Relaxed surfaces of Ag3F8 (P21/c)

Miller indices refer to the conventional cell with roughly a = 5.0 Å, b = 11.2 Å, c = 7.0 Å, beta = 129.1°. A slab's termination, or an adsorbate's site, needn't be the most stable one. Unless it was free, the lattice is the bulk crystal's, which may come from another functional.

A (11-1) slab (18 Ag and 48 F atoms, net moment 6 μB), relaxed in r2SCAN:
66
Lattice="5.4407 0 0 -0.5199 12.1937 0 0 0 29.0243" pbc="T T F"
F 0.623 3.148 7.263
F 3.448 3.641 7.563
Ag 5.053 4.573 7.957
F 1.249 5.634 8.199
F 4.047 6.13 8.641
F 1.601 0.741 9.096
F 4.242 1.398 9.13
Ag 2.604 2.356 9.624
F 1.288 8.25 9.794
Ag 2.367 6.025 9.9
F 3.831 9.012 9.9
F 1.021 3.353 10.044
Ag 5.385 0.025 10.18
F 3.603 3.878 10.234
Ag 2.199 9.794 10.452
F 0.499 10.622 10.977
F 3.11 11.434 11.005
F 0.69 5.969 11.205
F 3.483 6.538 11.59
F 1.287 1.287 11.801
F 4.122 1.754 11.995
Ag -0.29 7.476 11.986
Ag 0.245 2.751 12.487
F 1.302 8.405 12.544
F 1.883 3.77 12.796
F 4.148 8.928 12.754
F 4.667 4.251 13.215
F 1.708 11.058 13.585
F 4.356 11.731 13.621
Ag 3.227 0.446 14.165
F 1.727 6.228 14.312
F 4.314 6.762 14.446
Ag 2.98 4.107 14.512
Ag 0 10.204 14.512
F 1.647 1.453 14.578
F 4.234 1.986 14.712
Ag 2.734 7.768 14.859
F 1.084 8.677 15.404
F 3.733 9.35 15.44
F 1.294 3.963 15.809
F 4.078 4.445 16.228
F 1.293 11.48 16.27
Ag 0.275 5.463 16.537
F 4.139 12.003 16.48
Ag 0.81 0.738 17.038
F 1.839 6.46 17.03
F 4.674 6.927 17.223
F 2.478 1.677 17.434
F 5.271 2.246 17.819
F 2.331 8.974 18.019
F 4.942 9.786 18.047
Ag 3.241 10.614 18.572
F 2.358 4.336 18.79
Ag 0.576 8.189 18.845
F 4.94 4.862 18.98
Ag 3.593 2.19 19.125
F 1.609 11.396 19.124
F 4.152 12.158 19.231
Ag 3.357 5.858 19.4
F 1.718 6.817 19.894
F 4.36 7.473 19.928
F 1.914 2.084 20.383
F 4.712 2.581 20.826
Ag 0.908 3.641 21.067
F 2.513 4.573 21.461
F -0.103 5.067 21.761

A (10-1) slab (18 Ag and 48 F atoms, net moment 6 μB), relaxed in r2SCAN:
66
Lattice="5.4407 0 0 0 11.1546 0 0 0 29.5811" pbc="T T F"
F 3.636 3.484 7.089
F 4.297 0.826 7.213
F 1.037 2.889 7.326
Ag 2.658 1.908 7.359
F 1.675 0.197 7.58
Ag 5.41 0.084 8.796
F 1.856 4.587 9.611
F 4.124 2.378 9.704
Ag 0.238 3.504 9.737
F 1.297 1.895 9.789
F 4.63 5.156 9.767
F 4.34 8.204 9.867
F 3.647 10.88 9.878
Ag 2.72 9.171 10.041
F 1.786 7.503 10.066
F 1.029 10.139 10.216
Ag 2.973 5.58 11.034
F 4.887 1.063 12.133
F 4.24 3.736 12.103
Ag 3.23 2.108 12.233
F 1.651 3.197 12.189
F 1.284 6 12.279
F 2.243 0.422 12.367
F 4.07 6.649 12.431
Ag 0.289 7.68 12.396
F 1.877 8.756 12.513
F 4.713 9.307 12.503
Ag 0.528 0.022 13.565
F 1.749 1.901 14.599
F 4.598 2.466 14.648
F 2.409 4.572 14.578
Ag 0.75 3.536 14.689
F 5.197 5.219 14.796
F 4.264 10.796 14.785
F 4.863 8.043 14.934
Ag 3.27 9.114 14.892
F 2.271 7.478 14.982
F 1.611 10.15 15.003
Ag 3.492 5.599 16.016
F 5.391 1.071 17.15
F 2.143 3.178 17.068
F 4.748 3.73 17.078
Ag 3.731 2.102 17.186
F 1.777 5.999 17.215
F 2.736 0.422 17.302
Ag 0.79 7.685 17.349
F 4.574 6.64 17.449
F 2.369 8.775 17.392
F 5.221 9.314 17.478
Ag 1.048 0.003 18.547
F 2.992 4.562 19.365
F 2.235 1.925 19.515
Ag 1.3 3.593 19.54
F 5.121 2.627 19.715
F 0.373 5.303 19.703
F 2.723 7.473 19.792
Ag 3.782 9.081 19.844
F 4.831 10.733 19.814
F 5.337 7.955 19.877
F 2.164 10.164 19.97
Ag 4.051 5.662 20.785
F 2.346 5.774 22.001
Ag 1.362 7.485 22.222
F 2.983 8.466 22.255
F 5.164 6.404 22.369
F 0.385 9.061 22.492

A (100) slab (24 Ag and 64 F atoms, net moment 8 μB), relaxed in r2SCAN:
88
Lattice="6.9624 0 0 0 11.1546 0 0 0 30.0871" pbc="T T F"
F 6.408 7.072 7.213
F 2.927 9.66 7.213
F 3.516 7.137 7.893
F 0.034 9.594 7.893
Ag 0.656 7.801 8.451
Ag 4.137 8.931 8.451
F 4.853 2.544 8.759
F 1.371 3.034 8.759
F 1.25 5.985 8.953
F 4.732 10.746 8.953
Ag 6.76 0.016 9.243
Ag 3.279 5.562 9.243
F 1.854 0.387 9.372
F 5.335 5.19 9.372
F 5.372 8.145 9.694
F 1.89 8.587 9.694
Ag 2.54 2.127 9.968
Ag 6.021 3.45 9.968
F 6.682 1.68 10.549
F 3.201 3.897 10.549
F 3.742 1.222 11.159
F 0.261 4.355 11.159
F 3.401 6.834 11.194
F 6.882 9.898 11.194
F 0.452 7.25 11.771
F 3.933 9.482 11.771
Ag 4.614 7.733 12.36
Ag 1.133 8.999 12.36
F 1.814 2.514 12.671
F 5.295 3.063 12.671
F 5.252 5.966 12.946
F 1.771 10.766 12.946
Ag 3.802 0.008 13.107
Ag 0.321 5.569 13.107
F 5.835 0.389 13.271
F 2.354 5.189 13.271
F 2.329 8.093 13.554
F 5.81 8.638 13.554
Ag 6.487 2.147 13.868
Ag 3.006 3.431 13.868
F 3.687 1.682 14.461
F 0.206 3.896 14.461
F 0.373 6.81 15.03
F 3.854 9.922 15.03
F 0.719 1.233 15.057
F 4.2 4.345 15.057
F 4.368 7.259 15.626
F 0.886 9.473 15.626
Ag 1.568 7.724 16.22
Ag 5.049 9.008 16.22
F 5.726 2.516 16.533
F 2.245 3.061 16.533
F 2.219 5.966 16.816
F 5.7 10.766 16.816
Ag 4.253 5.585 16.98
Ag 0.771 11.147 16.98
F 2.802 0.388 17.142
F 6.283 5.189 17.142
F 6.241 8.091 17.416
F 2.76 8.64 17.416
Ag 3.44 2.155 17.727
Ag 6.922 3.422 17.727
F 0.64 1.672 18.316
F 4.121 3.905 18.316
F 4.654 1.257 18.894
F 1.172 4.321 18.894
F 4.312 6.8 18.928
F 0.831 9.932 18.928
F 1.372 7.258 19.538
F 4.853 9.474 19.538
Ag 5.514 7.704 20.119
Ag 2.033 9.028 20.119
F 2.683 2.568 20.393
F 6.164 3.009 20.393
F 6.201 5.964 20.716
F 2.72 10.767 20.716
Ag 1.295 5.593 20.844
Ag 4.776 11.139 20.844
F 6.804 0.408 21.134
F 3.323 5.169 21.134
F 3.202 8.121 21.328
F 6.683 8.611 21.328
Ag 0.436 2.223 21.636
Ag 3.918 3.354 21.636
F 4.539 1.56 22.195
F 1.058 4.017 22.195
F 1.647 1.495 22.874
F 5.128 4.082 22.874

A (010) slab (12 Ag and 32 F atoms, net moment 2 μB), relaxed in r2SCAN with the first 24 atoms held:
44
Lattice="4.9529 0 0 0.5712 5.4106 0 0 0 35.8727" pbc="T T F"
F 4.369 4.287 11.941
F 1.539 0.926 12.777
F 1.606 3.585 13.428
Ag 0 0 13.814
F 3.918 1.826 14.199
F 3.985 4.485 14.85
F 1.155 1.124 15.686
Ag 3.909 2.822 15.883
F 1.494 3.952 16.249
F 3.685 1.246 16.955
Ag 1.147 0.117 17.322
F 3.917 3.829 17.518
F 1.223 1.779 18.355
F 1.727 4.531 19.005
Ag 2.762 2.705 19.391
F 3.797 0.88 19.777
F 4.301 3.631 20.427
F 1.607 1.581 21.264
Ag 4.377 5.293 21.46
F 1.839 4.164 21.826
F 4.03 1.459 22.533
Ag 1.615 2.588 22.899
F 4.369 4.287 23.095
F 1.539 0.926 23.932
F 1.637 1.832 7.254
F 2.218 4.359 7.845
Ag 2.954 2.689 8.265
F 3.887 0.926 8.627
F 4.42 3.595 9.277
F 1.627 1.55 10.143
Ag 4.395 5.293 10.301
F 1.863 4.164 10.695
F 4.031 1.45 11.38
Ag 1.627 2.584 11.751
F 1.58 3.594 24.578
Ag 4.912 0.015 24.923
F 4.186 1.799 25.584
F 3.895 4.625 25.994
Ag 4.025 2.991 27.229
F 1.428 2.082 27.435
F 1.187 4.895 27.469
Ag 2.135 0.442 28.109
F 3.73 1.412 28.655
F 3.469 4.229 28.859
